Relaxed structures from a DFT study of B on Si's site next to interstitial H in Si3N4 (P63/m)

They can include metastable forms and reference structures, such as a clean host or a free molecule. Learned potentials proposed many of the starting structures, and made any amorphous part.

A periodic cell (BHN96Si71, charge -1, net moment 1 μB), relaxed in HSE06:
169
Lattice="0 -13.173 0 11.4082 -6.5865 0 -3.8027 6.5865 11.6245" pbc="T T T"
N 7.622 -8.782 0.618
Si 9.238 -8.075 0.583
N 8.618 -15.344 0.737
Si 5.399 -14.696 0.749
Si 10.024 -14.327 0.73
N 5.203 -12.973 0.74
N 1.373 -11.209 0.727
N 8.986 -11.202 0.724
Si -0.213 -10.499 0.722
Si 7.402 -10.499 0.712
N -0.005 -8.781 0.737
N 4.821 -8.768 0.719
Si 1.582 -8.102 0.728
Si 6.23 -7.745 0.702
N 1.405 -6.377 0.729
N 8.99 -6.361 0.704
N 5.18 -4.612 0.727
Si 3.592 -3.915 0.728
N 1.059 -2.212 0.727
N 3.813 -2.201 0.738
Si 2.429 -1.165 0.728
N 10.029 -8.545 2.108
N 10.389 -17.585 2.176
Si 7.812 -15.846 2.193
N 6.227 -15.14 2.212
N 2.401 -13.383 2.182
N 9.997 -13.378 2.184
Si 5.187 -12.02 2.188
Si 2.214 -11.658 2.178
Si 9.819 -11.651 2.178
N 3.804 -10.978 2.183
N 6.59 -10.992 2.171
Si 4.015 -9.261 2.174
N 2.428 -8.554 2.179
N 6.2 -6.799 2.164
Si 1.38 -5.427 2.182
Si 8.983 -5.433 2.156
Si 6.017 -5.07 2.174
N 0 -4.389 2.186
N 2.79 -4.416 2.187
N 7.604 -4.388 2.178
Si 0.206 -2.668 2.156
N 8.617 -15.344 3.645
Si 10.024 -14.33 3.638
N 5.217 -12.965 3.646
N 1.377 -11.209 3.632
N 8.98 -11.205 3.632
Si -0.209 -10.503 3.628
Si 7.396 -10.499 3.627
N 0 -8.784 3.634
N 4.822 -8.761 3.629
N 7.608 -8.783 3.593
Si 1.592 -8.105 3.633
Si 9.203 -8.105 3.575
Si 6.228 -7.742 3.62
N 1.412 -6.378 3.636
N 9.014 -6.381 3.612
N 5.179 -4.623 3.631
Si 3.596 -3.914 3.64
N 1.011 -2.171 3.621
Si 2.421 -1.159 3.637
Si 5.4 -14.692 3.686
N 3.805 -2.198 3.667
Si 5.183 -12.019 5.103
Si 2.215 -11.658 5.088
N 3.802 -10.975 5.083
N 6.586 -10.994 5.08
Si 4.015 -9.261 5.084
N 2.432 -8.552 5.085
N -1.405 -6.793 5.089
N 6.196 -6.793 5.076
Si 1.381 -5.428 5.09
Si 8.985 -5.433 5.069
Si -1.591 -5.068 5.087
Si 6.018 -5.066 5.085
N -0.001 -4.389 5.084
N 2.787 -4.405 5.096
N 7.606 -4.391 5.075
Si 0.206 -2.671 5.074
Si 7.811 -2.67 5.108
N -1.381 -1.967 5.051
N 2.398 -0.214 5.093
N -1.013 2.166 5.078
N 6.225 -1.96 5.154
N 8.664 -15.386 6.537
N 1.379 -11.198 6.534
N 8.978 -11.207 6.537
Si -0.211 -10.503 6.535
Si 7.392 -10.498 6.537
N 0.01 -8.787 6.539
N 4.82 -8.759 6.537
N 7.601 -8.781 6.511
Si 1.596 -8.108 6.541
Si 9.188 -8.103 6.508
Si -1.375 -7.751 6.541
Si 6.224 -7.741 6.532
N 1.399 -6.385 6.537
N 9.009 -6.378 6.524
N 5.183 -4.617 6.539
N 1.015 -2.179 6.532
N 5.19 -12.947 6.555
Si 3.6 -3.913 6.555
N 3.818 -2.195 6.645
Si 2.426 -1.159 6.555
Si 5.435 -1.489 6.678
Si 5.176 -12.018 8.023
N 3.795 -10.97 7.999
N 6.582 -10.979 7.984
Si 4.017 -9.261 7.995
N 2.438 -8.544 7.995
N -1.406 -6.8 7.995
N 6.202 -6.795 7.985
Si 1.37 -5.439 7.993
Si -1.598 -5.075 7.994
Si 6.017 -5.065 7.996
N -0.007 -4.393 7.988
N 2.787 -4.45 7.986
N 7.599 -4.385 7.98
Si 0.184 -2.671 7.983
Si 7.825 -2.657 8.009
N -1.4 -1.971 7.966
N 2.36 -0.2 7.991
Si -2.429 1.161 7.982
Si 2.208 1.526 7.994
N -1.008 2.156 7.984
N 6.341 -1.811 8.091
H 7.371 -13.474 9.443
Si 7.391 -10.502 9.442
N 0.023 -8.785 9.448
N 4.819 -8.754 9.449
N 7.601 -8.781 9.438
Si -1.369 -7.76 9.446
Si 6.225 -7.739 9.444
N 1.397 -6.384 9.45
N 5.165 -4.658 9.444
N -2.419 -4.6 9.444
Si 3.588 -3.951 9.446
N 3.685 -2.244 9.445
N 0.929 -2.13 9.438
Si -2.22 -1.517 9.434
Si 2.37 -1.149 9.441
B 6.314 -0.902 9.443
N -2.4 0.21 9.439
N 5.211 0.202 9.442
N 1.371 1.98 9.443
Si -0.22 2.677 9.443
N -2.672 4.29 9.444
Si 1.603 -8.107 9.454
N 6.342 -1.811 10.795
Si 5.176 -12.018 10.861
N 3.795 -10.97 10.888
N 6.582 -10.98 10.899
Si 4.015 -9.26 10.903
N 2.436 -8.545 10.914
N -1.406 -6.801 10.898
N 6.202 -6.794 10.902
Si 1.37 -5.44 10.906
Si -1.598 -5.075 10.895
Si 6.016 -5.065 10.892
N 2.787 -4.451 10.906
N -0.006 -4.394 10.902
N 7.599 -4.385 10.904
Si 0.186 -2.672 10.893
Si 7.825 -2.657 10.878
N -1.399 -1.971 10.901
N 2.359 -0.199 10.891
Si -2.429 1.162 10.896
Si 2.207 1.526 10.892
N -1.008 2.157 10.902

A periodic cell (BHN96Si71, charge -2), relaxed in HSE06:
169
Lattice="0 -13.173 0 11.4082 -6.5865 0 -3.8027 6.5865 11.6245" pbc="T T T"
N 8.626 -15.344 0.728
Si 5.395 -14.694 0.727
Si 10.034 -14.328 0.728
N 5.218 -12.969 0.725
N 8.98 -11.202 0.731
Si 7.394 -10.494 0.729
N 0.004 -8.783 0.736
N 4.823 -8.761 0.724
N 7.605 -8.776 0.713
Si 1.596 -8.105 0.73
Si 9.197 -8.101 0.724
Si 6.221 -7.736 0.718
N 1.408 -6.377 0.72
N 9.016 -6.376 0.729
N 5.183 -4.613 0.703
Si 3.594 -3.914 0.711
N 1.019 -2.17 0.728
N 3.804 -2.198 0.725
Si 2.426 -1.15 0.743
N 1.389 -11.204 0.765
Si -0.195 -10.505 0.75
N 10.42 -17.605 2.205
Si 7.817 -15.844 2.183
N 6.229 -15.14 2.183
N 2.401 -13.373 2.185
N 10.014 -13.382 2.183
Si 5.182 -12.015 2.182
Si 9.811 -11.656 2.191
N 3.81 -10.976 2.17
N 6.587 -11 2.175
Si 4.016 -9.266 2.183
N 2.435 -8.553 2.178
N 10.029 -8.551 2.17
N 6.178 -6.789 2.171
Si 1.376 -5.429 2.176
Si 9.001 -5.434 2.195
Si 6.015 -5.061 2.166
N -0.006 -4.385 2.183
N 2.781 -4.407 2.165
N 7.613 -4.389 2.17
Si 0.212 -2.664 2.187
Si 2.216 -11.649 2.259
N 8.621 -15.33 3.63
Si 5.385 -14.675 3.636
Si 10.05 -14.345 3.636
N 5.213 -12.954 3.634
N 8.957 -11.229 3.638
Si 7.373 -10.5 3.648
N 0.014 -8.81 3.636
N 4.812 -8.78 3.636
N 7.582 -8.784 3.603
Si 1.601 -8.12 3.639
Si 9.178 -8.124 3.636
Si 6.202 -7.743 3.633
N 1.411 -6.388 3.621
N 8.992 -6.385 3.642
N 5.167 -4.602 3.612
Si 3.582 -3.89 3.623
N 1.042 -2.178 3.628
N 3.793 -2.174 3.639
N 1.436 -11.238 3.739
Si -0.143 -10.552 3.673
Si 2.417 -1.097 3.671
N 7.57 -4.347 5.05
N -1.39 -2.072 5.015
Si 5.112 -11.987 5.093
B 2.227 -11.669 5.088
N 3.696 -11.015 5.086
N 6.551 -10.969 5.1
Si 3.995 -9.317 5.095
N 2.447 -8.525 5.087
N -1.386 -6.807 5.087
N 6.169 -6.78 5.069
Si 1.386 -5.446 5.082
Si 8.936 -5.4 5.087
Si -1.595 -5.075 5.093
Si 5.995 -5.059 5.075
N 0.005 -4.416 5.075
N 2.787 -4.417 5.075
Si 0.218 -2.696 5.069
Si 7.804 -2.645 5.082
N 6.224 -1.941 5.087
N 2.387 -0.111 5.088
N -1.037 2.161 5.086
N 1.444 -11.224 6.43
N 8.616 -15.331 6.539
N 5.213 -12.95 6.544
N 8.97 -11.24 6.542
Si -0.147 -10.562 6.504
Si 7.425 -10.418 6.535
N 0.011 -8.815 6.541
N 4.861 -8.773 6.526
N 7.715 -8.731 6.534
Si 1.599 -8.127 6.533
Si -1.36 -7.76 6.542
Si 6.315 -7.747 6.528
N 1.415 -6.394 6.539
N 8.741 -6.301 6.534
N 5.168 -4.596 6.535
Si 3.578 -3.886 6.531
N 1.062 -2.254 6.53
N 3.789 -2.171 6.525
Si 5.377 -1.494 6.535
Si -1.883 -1.301 6.535
Si 2.395 -1.11 6.5
H -0.558 -0.513 6.537
Si 2.225 1.526 7.906
Si 5.205 -11.996 7.987
N 3.821 -10.969 7.995
N 6.605 -10.972 7.994
Si 4.041 -9.256 7.973
N 2.446 -8.554 7.989
N -1.393 -6.801 7.996
N 6.174 -6.784 7.995
Si 1.387 -5.443 7.988
Si -1.595 -5.068 7.996
Si 6.004 -5.062 7.987
N 0.008 -4.414 7.999
N 2.789 -4.415 7.991
N 7.581 -4.348 8.023
Si 0.223 -2.696 7.995
Si 7.805 -2.645 7.992
N 6.224 -1.942 7.987
N 2.389 -0.204 7.981
Si -2.459 1.186 7.976
N -1.005 2.153 7.966
N -1.383 -2.071 8.057
N 0.006 -8.79 9.444
N 4.823 -8.755 9.447
Si 1.601 -8.116 9.438
Si 6.223 -7.732 9.44
N 1.421 -6.388 9.448
Si 3.591 -3.905 9.443
N 1.041 -2.193 9.449
N 3.807 -2.188 9.44
Si -2.216 -1.533 9.439
Si 5.394 -1.504 9.441
Si 2.422 -1.149 9.426
N -2.404 0.207 9.427
N 5.226 0.22 9.447
N 1.392 1.975 9.399
Si -0.199 2.66 9.413
N -2.784 4.427 9.448
Si 7.401 -10.493 9.452
N 7.596 -8.777 9.474
Si -1.369 -7.74 9.451
N -2.431 -4.637 9.466
N 5.174 -4.611 9.451
Si 5.192 -12.01 10.902
N 3.808 -10.974 10.895
N 6.597 -10.995 10.916
Si 4.019 -9.259 10.894
N 2.431 -8.56 10.9
N -1.397 -6.794 10.909
N 6.194 -6.786 10.902
Si 1.382 -5.432 10.897
Si -1.59 -5.067 10.925
Si 6.015 -5.062 10.9
N 0.003 -4.391 10.9
N 2.786 -4.41 10.898
N 7.61 -4.387 10.903
Si 0.212 -2.672 10.895
Si 7.819 -2.669 10.899
N -1.372 -1.962 10.905
N 6.232 -1.964 10.893
N 2.392 -0.201 10.885
Si -2.419 1.151 10.882
Si 2.215 1.526 10.862
N -1.01 2.169 10.878
